Relaxed surfaces of MgIr2Sc2Sb2 (R-3m)

Miller indices refer to the conventional cell with roughly a = 4.5 Å, c = 26.6 Å. A slab's termination, or an adsorbate's site, needn't be the most stable one. Unless it was free, the lattice is the bulk crystal's, which may come from another functional.

A (0001) slab (8 Ir, 4 Mg, 8 Sb and 8 Sc atoms), relaxed in r2SCAN with the first 10 atoms held:
28
Lattice="4.5763 0 0 0 7.9264 0 0 0 30.3439" pbc="T T F"
Sb 0 0 12.2
Sb 2.288 3.963 12.2
Mg 2.288 1.321 14.181
Mg 0 5.284 14.181
Sb 0 2.642 16.163
Sb 2.288 6.605 16.163
Ir 2.288 1.321 16.79
Ir 0 5.284 16.79
Sc 0 0 17.626
Sc 2.288 3.963 17.626
Sb 2.288 3.961 7.44
Sb 0 7.925 7.44
Ir 0 2.642 8.091
Ir 2.288 6.605 8.091
Sc 2.288 1.32 8.908
Sc 0 5.284 8.908
Sc 0 2.642 10.695
Sc 2.288 6.605 10.695
Ir 2.288 1.321 11.586
Ir 0 5.284 11.586
Sc 2.288 1.307 19.418
Sc 0 5.296 19.46
Ir 2.288 3.964 20.33
Ir 0 7.905 20.271
Sb 0 2.678 20.855
Sb 2.288 6.615 20.963
Mg 2.286 2.514 22.761
Mg 4.574 0.372 22.877

A (0001) slab (8 Ir, 4 Mg, 8 Sb and 8 Sc atoms), relaxed in r2SCAN:
28
Lattice="4.5763 0 0 0 7.9264 0 0 0 32.3253" pbc="T T F"
Mg 0 7.882 7.649
Sb 2.288 1.342 9.335
Sb 0 5.269 9.456
Ir 2.288 3.981 10.03
Ir 0 7.915 10.145
Sc 0 2.64 10.874
Sc 2.288 6.606 10.931
Sc 0 0.001 12.739
Sc 2.288 3.958 12.67
Ir 0 2.642 13.539
Ir 2.288 6.6 13.571
Sb 2.288 1.328 14.188
Sb 0 5.273 14.175
Mg 0 2.651 16.15
Mg 2.288 6.596 16.176
Sb 0 7.919 18.137
Sb 2.288 3.974 18.15
Ir 0 2.647 18.754
Ir 2.288 6.605 18.787
Sc 2.288 1.32 19.587
Sc 0 5.289 19.655
Sc 0 2.641 21.395
Sc 2.288 6.608 21.451
Ir 2.288 1.333 22.18
Ir 0 5.267 22.295
Sb 2.288 3.978 22.87
Sb 0 7.905 22.99
Mg 2.288 1.365 24.676

A (1 0 -1 10) slab (10 Ir, 5 Mg, 10 Sb and 10 Sc atoms), relaxed in r2SCAN with the first 14 atoms held:
35
Lattice="4.5763 0 0 0 15.825 0 0 0 25.8768" pbc="T T F"
Sb 0 3.296 11.648
Mg 0 0 11.847
Sc 0 9.517 11.814
Ir 2.288 11.08 11.843
Ir 2.288 4.745 11.852
Sc 0 6.308 11.881
Sb 0 12.529 12.047
Sb 2.288 6.605 13.83
Mg 2.288 3.308 14.029
Ir 0 8.053 14.034
Sc 2.288 12.826 13.996
Ir 0 14.389 14.025
Sc 2.288 9.616 14.063
Sb 2.288 0.012 14.229
Mg 0 8.865 7.435
Sc 0 2.848 7.588
Ir 2.288 4.486 7.631
Sb 0 5.851 7.57
Sb 2.288 0.062 9.325
Sc 2.288 6.136 9.612
Ir 0 1.486 9.68
Sc 2.288 2.989 9.732
Ir 0 7.743 9.705
Sb 2.288 9.236 9.843
Mg 2.288 13.307 10.357
Mg 0 5.814 15.515
Sb 0 9.917 15.991
Sc 0 0.273 16.151
Ir 2.288 1.789 16.21
Ir 2.288 11.395 16.172
Sc 0 12.958 16.231
Sb 0 3.203 16.515
Ir 0 14.576 18.23
Sc 2.288 0.34 18.281
Sb 2.288 13.182 18.28
